Relaxed surfaces of SnO2 (C2/m)

Miller indices refer to the conventional cell with roughly a = 15.0 Å, b = 3.2 Å, c = 4.7 Å, beta = 93.8°. A slab's termination, or an adsorbate's site, needn't be the most stable one. Unless it was free, the lattice is the bulk crystal's, which may come from another functional.

A (201) slab (12 O and 6 Sn atoms), relaxed in r2SCAN:
18
Lattice="3.1969 0 0 1.5985 9.0745 0 0 0 22.1221" pbc="T T F"
O 1.598 8.91 6.979
Sn 3.197 8.527 8.094
O 3.197 6.324 8.17
O 1.598 1.475 8.891
O 1.598 3.987 9.164
Sn 3.197 2.658 9.345
Sn 1.598 6.071 9.425
O 1.598 8.096 9.498
O 3.197 5.766 10.792
O 3.197 2.512 11.33
O 1.598 0.182 12.624
Sn 1.598 2.207 12.697
Sn 3.197 5.62 12.777
O 1.598 4.291 12.958
O 1.598 6.803 13.231
O 3.197 1.954 13.952
Sn 1.598 8.826 14.028
O 3.197 8.442 15.143

A (201) slab with OH added as an adsorbate (1 H, 25 O and 12 Sn atoms, net moment 1 μB), relaxed in r2SCAN with the first 20 atoms held:
38
Lattice="6.3939 0 0 1.5985 9.0745 0 0 0 22.1221" pbc="T T F"
O 1.598 8.91 5.729
O 4.795 8.91 5.729
Sn 3.197 8.527 6.844
Sn 6.394 8.527 6.844
O 3.197 6.324 6.92
O 6.394 6.324 6.92
O 1.598 1.475 7.641
O 4.795 1.475 7.641
O 1.598 3.987 7.914
O 4.795 3.987 7.914
Sn 3.197 2.658 8.095
Sn 6.394 2.658 8.095
Sn 1.598 6.071 8.175
Sn 4.795 6.071 8.175
O 1.598 8.096 8.248
O 4.795 8.096 8.248
O 3.197 5.766 9.542
O 6.394 5.766 9.542
O 3.197 2.512 10.08
O 6.394 2.512 10.08
O 1.599 0.263 11.275
O 4.796 0.253 11.315
Sn 1.595 2.314 11.437
Sn 4.8 2.322 11.462
Sn 6.395 5.68 11.499
O 1.552 4.345 11.636
O 4.841 4.347 11.644
Sn 3.196 5.671 11.662
O 1.546 6.939 11.778
O 4.848 6.938 11.778
Sn 1.631 8.855 12.615
Sn 4.764 8.857 12.611
O 6.401 1.948 12.684
O 3.191 1.961 12.674
O 3.193 5.524 13.662
O 6.392 8.566 13.747
O 3.2 8.423 13.77
H 3.198 6.431 14.024

A (201) slab (24 O and 12 Sn atoms), relaxed in HSE06+D4 with the first 20 atoms held:
36
Lattice="6.3939 0 0 1.5985 9.0745 0 0 0 22.1221" pbc="T T F"
O 1.598 8.91 5.729
O 4.795 8.91 5.729
Sn 3.197 8.527 6.844
Sn 6.394 8.527 6.844
O 3.197 6.324 6.92
O 6.394 6.324 6.92
O 1.598 1.475 7.641
O 4.795 1.475 7.641
O 1.598 3.987 7.914
O 4.795 3.987 7.914
Sn 3.197 2.658 8.095
Sn 6.394 2.658 8.095
Sn 1.598 6.071 8.175
Sn 4.795 6.071 8.175
O 1.598 8.096 8.248
O 4.795 8.096 8.248
O 3.197 5.766 9.542
O 6.394 5.766 9.542
O 3.197 2.512 10.08
O 6.394 2.512 10.08
O 1.598 0.188 11.304
O 4.795 0.188 11.304
Sn 1.599 2.201 11.426
Sn 4.796 2.201 11.426
Sn 3.199 5.601 11.509
Sn 6.396 5.601 11.509
O 1.6 4.281 11.696
O 4.797 4.281 11.696
O 1.6 6.778 11.936
O 4.797 6.778 11.936
O 3.197 1.928 12.659
O 6.394 1.928 12.659
Sn 1.599 8.81 12.692
Sn 4.796 8.81 12.692
O 3.198 8.431 13.788
O 6.394 8.431 13.788

A (201) slab with OH added as an adsorbate (1 H, 25 O and 12 Sn atoms, net moment 1 μB), relaxed in HSE06+D4 with the first 20 atoms held:
38
Lattice="6.3939 0 0 1.5985 9.0745 0 0 0 22.1221" pbc="T T F"
O 1.598 8.91 5.729
O 4.795 8.91 5.729
Sn 3.197 8.527 6.844
Sn 6.394 8.527 6.844
O 3.197 6.324 6.92
O 6.394 6.324 6.92
O 1.598 1.475 7.641
O 4.795 1.475 7.641
O 1.598 3.987 7.914
O 4.795 3.987 7.914
Sn 3.197 2.658 8.095
Sn 6.394 2.658 8.095
Sn 1.598 6.071 8.175
Sn 4.795 6.071 8.175
O 1.598 8.096 8.248
O 4.795 8.096 8.248
O 3.197 5.766 9.542
O 6.394 5.766 9.542
O 3.197 2.512 10.08
O 6.394 2.512 10.08
O 1.598 0.289 11.166
O 4.797 0.235 11.321
Sn 1.594 2.341 11.398
Sn 4.801 2.345 11.448
Sn 6.394 5.673 11.47
O 1.542 4.348 11.602
O 4.852 4.347 11.615
Sn 3.195 5.659 11.651
O 1.533 6.936 11.759
O 4.859 6.935 11.756
Sn 1.686 8.848 12.492
Sn 4.709 8.85 12.485
O 3.183 1.932 12.618
O 6.409 1.919 12.63
O 3.195 5.464 13.601
O 6.392 8.687 13.618
O 3.201 8.442 13.686
H 3.198 6.339 14.008
